Relaxed surfaces of ScZrNi4B4C2 (P4mm)

Miller indices refer to the conventional cell with roughly a = 3.4 Å, c = 10.6 Å. A slab's termination, or an adsorbate's site, needn't be the most stable one. Unless it was free, the lattice is the bulk crystal's, which may come from another functional.

A (112) slab (20 B, 10 C, 20 Ni, 5 Sc and 5 Zr atoms), relaxed in r2SCAN with the first 16 atoms held:
60
Lattice="4.7652 0 0 0 11.6552 0 0 0 24.9324" pbc="T T F"
B 2.383 3.319 10.909
B 2.383 9.088 10.883
B 0 5.416 11.849
B 0 11.273 11.862
Zr 2.383 0.756 12.372
C 0 6.756 12.449
C 0 0.997 12.48
Ni 1.191 3.872 12.462
Ni 3.574 3.872 12.462
Sc 2.383 6.912 12.519
Ni 1.191 9.701 12.463
Ni 3.574 9.701 12.463
B 0 2.345 13.084
B 0 8.114 13.058
B 2.383 4.442 14.023
B 2.383 10.299 14.036
B 0 1.563 7.67
B 0 7.388 7.682
C 0 2.975 8.02
C 0 8.786 8.045
Ni 1.201 0.114 8.144
Ni 3.564 0.114 8.144
Ni 1.207 5.923 8.116
Ni 3.558 5.923 8.116
Zr 2.383 2.835 8.309
Sc 2.383 8.679 8.254
B 0 4.358 8.59
B 0 10.17 8.592
B 2.383 6.416 9.614
B 2.383 0.555 9.662
C 2.383 1.919 10.336
Ni 1.188 4.809 10.251
Ni 3.577 4.809 10.251
Sc 0 7.719 10.338
C 2.383 7.717 10.33
Ni 1.184 10.643 10.268
Ni 3.582 10.643 10.268
Zr 0 1.888 10.378
Zr 0 11.548 14.498
C 2.383 0.044 14.601
C 2.383 5.818 14.584
Sc 0 5.921 14.607
Ni 1.189 2.927 14.664
Ni 3.577 2.927 14.664
Ni 1.188 8.76 14.663
Ni 3.577 8.76 14.663
B 2.383 1.371 15.307
B 2.383 7.146 15.276
B 0 3.382 16.339
B 0 9.235 16.319
Zr 2.383 10.707 16.602
Sc 2.383 4.932 16.684
Ni 1.203 1.819 16.802
Ni 3.562 1.819 16.802
C 0 4.784 16.842
Ni 1.206 7.644 16.79
Ni 3.56 7.644 16.79
C 0 10.609 16.913
B 0 6.177 17.227
B 0 0.366 17.257

A (111) slab (20 B, 10 C, 20 Ni, 5 Sc and 5 Zr atoms), relaxed in r2SCAN with the first 21 atoms held:
60
Lattice="4.7652 0 0 2.3826 10.9001 0 0 0 26.3722" pbc="T T F"
Zr 4.765 3.412 11.267
C 2.383 3.67 11.325
B 2.383 5.111 11.648
Ni 1.191 0.775 11.897
Ni 3.574 0.775 11.897
B 4.765 7.354 12.15
C 4.765 8.786 12.471
Sc 2.383 8.953 12.508
B 4.765 10.239 12.796
Ni 3.574 5.963 13.059
Ni 5.957 5.963 13.059
B 4.765 1.674 13.32
Zr 2.383 2.891 13.592
C 4.765 3.149 13.65
B 4.765 4.591 13.973
Ni 1.191 0.254 14.222
Ni 3.574 0.254 14.222
B 2.383 6.833 14.475
C 2.383 8.266 14.796
Sc 4.765 8.432 14.833
B 2.383 9.718 15.121
B 4.765 8.438 7.637
C 4.765 9.892 7.696
Sc 2.383 9.847 8.035
B 2.383 0.288 8.335
Ni 3.561 7.129 8.408
Ni 5.969 7.129 8.408
B 4.765 2.739 8.843
C 4.765 4.192 8.805
B 4.765 5.652 9.138
Zr 2.383 4.133 9.169
Ni 1.2 1.326 9.493
Ni 3.565 1.326 9.493
B 2.383 7.911 9.796
C 2.383 9.343 10.218
Sc 4.765 9.339 10.238
B 2.383 10.823 10.446
Ni 3.581 6.44 10.702
Ni 5.949 6.44 10.702
B 2.383 2.183 10.965
Ni 3.573 5.461 15.403
Ni 5.958 5.461 15.403
B 2.383 1.133 15.624
Zr 4.765 2.33 15.843
C 2.383 2.624 15.926
B 2.383 4.062 16.356
Ni 3.578 10.63 16.547
Ni 5.952 10.63 16.547
B 4.765 6.249 16.921
Sc 2.383 7.94 17.091
C 4.765 7.71 17.168
B 4.765 9.152 17.452
Ni 1.211 4.832 17.721
Ni 3.555 4.832 17.721
B 4.765 0.592 18.032
Zr 2.383 2.005 18.068
C 4.765 2.047 18.358
B 4.765 3.499 18.427
Ni 3.577 10.074 18.809
Ni 5.953 10.074 18.809

A (001) slab (4 B, 2 C, 4 Ni, 1 Sc and 1 Zr atoms), relaxed in r2SCAN with the first 5 atoms held:
12
Lattice="3.3695 0 0 0 3.3695 0 0 0 24.1592" pbc="T T F"
C 1.685 1.685 11.266
Sc 0 0 11.437
B 1.685 1.685 12.754
Ni 1.685 0 13.96
Ni 0 1.685 13.96
B 0 0 7.724
Ni 1.685 0 8.617
Ni 0 1.685 8.617
B 1.685 1.685 9.801
B 0 0 15.173
Zr 1.685 1.685 16.396
C 0 0 16.711

A (110) slab (20 B, 10 C, 20 Ni, 5 Sc and 5 Zr atoms), relaxed in r2SCAN with the first 20 atoms held:
60
Lattice="4.7652 0 0 0 10.6365 0 0 0 26.9131" pbc="T T F"
Sc 0 0.14 12.265
B 2.383 1.457 12.265
B 0 3.851 12.265
Zr 2.383 5.098 12.265
C 0 5.362 12.265
B 0 6.839 12.265
B 2.383 9.137 12.265
C 2.383 10.605 12.265
Ni 1.191 2.662 13.457
Ni 3.574 2.662 13.457
Ni 1.191 7.978 13.457
Ni 3.574 7.978 13.457
Sc 2.383 0.14 14.648
B 0 1.457 14.648
B 2.383 3.851 14.648
Zr 0 5.098 14.648
C 2.383 5.362 14.648
B 2.383 6.839 14.648
B 0 9.137 14.648
C 0 10.605 14.648
C 2.383 10.627 7.436
B 2.383 1.424 7.672
B 2.383 9.19 7.664
Sc 0 10.627 7.715
Ni 1.177 2.556 8.684
Ni 3.588 2.556 8.684
Ni 1.176 8.058 8.671
Ni 3.589 8.058 8.671
B 2.383 6.813 9.749
B 2.383 3.83 9.764
C 2.383 5.325 9.778
B 0 1.469 9.859
B 0 9.13 9.851
Sc 2.383 0.022 9.984
Zr 0 5.272 10.014
C 0 10.616 9.974
Ni 1.193 2.693 11.066
Ni 3.573 2.693 11.066
Ni 1.197 7.932 11.062
Ni 3.569 7.932 11.062
Ni 1.199 2.632 15.84
Ni 3.566 2.632 15.84
Ni 1.194 8.008 15.849
Ni 3.571 8.008 15.849
Zr 2.383 5.255 16.92
Sc 0 0.043 16.954
B 0 3.81 17.02
C 0 5.333 16.955
B 0 6.847 17.045
B 2.383 1.462 17.138
C 2.383 10.614 17.121
B 2.383 9.133 17.175
Ni 1.189 2.779 18.228
Ni 3.576 2.779 18.228
Ni 1.187 7.858 18.246
Ni 3.579 7.858 18.246
Zr 0 5.318 19.172
B 2.383 3.88 19.288
B 2.383 6.752 19.297
C 2.383 5.314 19.58
